Relaxed crystal structures

LiTlSnF6 (P312), relaxed in r2SCAN+rVV10:
{"group": "P312", "cell": {"a": 5.298, "c": 6.029}, "sites": [["Li", "1a", 0, 0, 0], ["Tl", "1d", "1/3", "2/3", 0.5], ["Sn", "1e", "2/3", "1/3", 0], ["F", "6l", 0.3403, 0.046, 0.8162]]}

SnF4 (P4/mbm), relaxed in r2SCAN+rVV10:
{"group": "P4/mbm", "cell": {"a": 5.637, "c": 6.574}, "sites": [["Sn", "2a", 0, 0, 0], ["F", "4e", 0, 0, 0.2845], ["F", "4g", 0.1893, 0.6893, 0]]}

Li2SnF6 (R-3), relaxed in r2SCAN+rVV10:
{"group": "R-3", "cell": {"a": 5.284, "c": 13.025}, "sites": [["Sn", "3a", 0, 0, 0], ["Li", "6c", 0, 0, 0.3378], ["F", "18f", 0.3256, 0.0018, 0.0756]]}

LiF (Immm), relaxed in r2SCAN+rVV10:
{"group": "Immm", "cell": {"a": 15.677, "b": 3.891, "c": 20.369}, "sites": [["Li", "2a", 0, 0, 0], ["F", "2d", 0.5, 0, 0.5], ["F", "4i", 0, 0, 0.095], ["Li", "8m", 0.1292, 0, 0.1062], ["F", "8m", 0.2516, 0, 0.1011], ["Li", "8m", 0.3759, 0, 0.104], ["F", "4j", 0.5, 0, 0.1011], ["Li", "4i", 0, 0, 0.1993], ["F", "8m", 0.1248, 0, 0.2004], ["Li", "8m", 0.2509, 0, 0.2009], ["F", "8m", 0.3755, 0, 0.2013], ["Li", "4j", 0.5, 0, 0.2014], ["F", "4i", 0, 0, 0.2985], ["Li", "8m", 0.1246, 0, 0.2994], ["F", "8m", 0.2494, 0, 0.2989], ["Li", "8m", 0.3759, 0, 0.3007], ["F", "4j", 0.5, 0, 0.3009], ["Li", "4i", 0, 0, 0.3959], ["F", "8m", 0.1243, 0, 0.399], ["Li", "8m", 0.2485, 0, 0.3959], ["F", "8m", 0.372, 0, 0.3976], ["Li", "4j", 0.5, 0, 0.4076]]}

LiF (Amm2), relaxed in r2SCAN+rVV10:
{"group": "Amm2", "cell": {"a": 3.886, "b": 15.831, "c": 24.304}, "sites": [["Li", "2a", 0, 0, 0], ["F", "2b", 0.5, 0, 0.0002], ["F", "2a", 0, 0, 0.08], ["Li", "2b", 0.5, 0, 0.0778], ["Li", "2a", 0, 0, 0.1686], ["F", "2b", 0.5, 0, 0.1681], ["F", "2a", 0, 0, 0.2508], ["Li", "2b", 0.5, 0, 0.2504], ["Li", "2a", 0, 0, 0.3333], ["F", "2b", 0.5, 0, 0.333], ["F", "2a", 0, 0, 0.4167], ["Li", "2b", 0.5, 0, 0.4144], ["Li", "2a", 0, 0, 0.6737], ["F", "2b", 0.5, 0, 0.6698], ["F", "2a", 0, 0, 0.7517], ["Li", "2b", 0.5, 0, 0.7511], ["Li", "2a", 0, 0, 0.8344], ["F", "2b", 0.5, 0, 0.8343], ["F", "2a", 0, 0, 0.9206], ["Li", "2b", 0.5, 0, 0.9226], ["Li", "4d", 0, 0.125, 0.0901], ["F", "4e", 0.5, 0.1245, 0.087], ["F", "4d", 0, 0.2443, 0.0846], ["Li", "4e", 0.5, 0.2456, 0.0871], ["Li", "4d", 0, 0.3609, 0.0841], ["F", "4e", 0.5, 0.3663, 0.081], ["F", "4d", 0, 0.124, 0.1689], ["Li", "4e", 0.5, 0.1235, 0.1681], ["Li", "4d", 0, 0.2499, 0.1684], ["F", "4e", 0.5, 0.2503, 0.1681], ["F", "4d", 0, 0.3778, 0.1637], ["Li", "4e", 0.5, 0.3796, 0.1615], ["Li", "4d", 0, 0.1249, 0.2507], ["F", "4e", 0.5, 0.1251, 0.2505], ["F", "4d", 0, 0.2508, 0.2498], ["Li", "4e", 0.5, 0.2512, 0.2497], ["Li", "4d", 0, 0.3748, 0.2503], ["F", "4e", 0.5, 0.3753, 0.2501], ["F", "4d", 0, 0.1248, 0.3326], ["Li", "4e", 0.5, 0.1248, 0.333], ["Li", "4d", 0, 0.2493, 0.3325], ["F", "4e", 0.5, 0.2495, 0.3322], ["F", "4d", 0, 0.375, 0.3327], ["Li", "4e", 0.5, 0.3758, 0.3334], ["Li", "4d", 0, 0.1244, 0.4136], ["F", "4e", 0.5, 0.1246, 0.4161], ["F", "4d", 0, 0.2484, 0.416], ["Li", "4e", 0.5, 0.2485, 0.4134], ["Li", "4d", 0, 0.3703, 0.4116], ["F", "4e", 0.5, 0.3718, 0.4148]]}

LiF (Amm2), relaxed in r2SCAN:
{"group": "Amm2", "cell": {"a": 3.897, "b": 15.881, "c": 24.761}, "sites": [["Li", "2a", 0, 0, 0], ["F", "2b", 0.5, 0, 0.0001], ["F", "2a", 0, 0, 0.0795], ["Li", "2b", 0.5, 0, 0.077], ["Li", "2a", 0, 0, 0.1705], ["F", "2b", 0.5, 0, 0.1696], ["F", "2a", 0, 0, 0.251], ["Li", "2b", 0.5, 0, 0.2506], ["Li", "2a", 0, 0, 0.3322], ["F", "2b", 0.5, 0, 0.3318], ["F", "2a", 0, 0, 0.414], ["Li", "2b", 0.5, 0, 0.4117], ["Li", "2a", 0, 0, 0.6755], ["F", "2b", 0.5, 0, 0.6716], ["F", "2a", 0, 0, 0.7522], ["Li", "2b", 0.5, 0, 0.7517], ["Li", "2a", 0, 0, 0.8339], ["F", "2b", 0.5, 0, 0.8339], ["F", "2a", 0, 0, 0.921], ["Li", "2b", 0.5, 0, 0.9232], ["Li", "4d", 0, 0.1243, 0.0922], ["F", "4e", 0.5, 0.124, 0.089], ["F", "4d", 0, 0.2438, 0.0875], ["Li", "4e", 0.5, 0.2451, 0.0901], ["Li", "4d", 0, 0.36, 0.0873], ["F", "4e", 0.5, 0.3656, 0.0841], ["F", "4d", 0, 0.1234, 0.17], ["Li", "4e", 0.5, 0.1228, 0.169], ["Li", "4d", 0, 0.2494, 0.1699], ["F", "4e", 0.5, 0.2499, 0.1696], ["F", "4d", 0, 0.3778, 0.1654], ["Li", "4e", 0.5, 0.3797, 0.1631], ["Li", "4d", 0, 0.125, 0.2508], ["F", "4e", 0.5, 0.1251, 0.2507], ["F", "4d", 0, 0.2508, 0.2501], ["Li", "4e", 0.5, 0.2513, 0.2499], ["Li", "4d", 0, 0.3747, 0.251], ["F", "4e", 0.5, 0.3754, 0.2508], ["F", "4d", 0, 0.1249, 0.3316], ["Li", "4e", 0.5, 0.1249, 0.3319], ["Li", "4d", 0, 0.2494, 0.3317], ["F", "4e", 0.5, 0.2497, 0.3314], ["F", "4d", 0, 0.3753, 0.3324], ["Li", "4e", 0.5, 0.3762, 0.3331], ["Li", "4d", 0, 0.1243, 0.4112], ["F", "4e", 0.5, 0.1245, 0.4136], ["F", "4d", 0, 0.2483, 0.4137], ["Li", "4e", 0.5, 0.2484, 0.4111], ["Li", "4d", 0, 0.3704, 0.4102], ["F", "4e", 0.5, 0.3718, 0.4134]]}
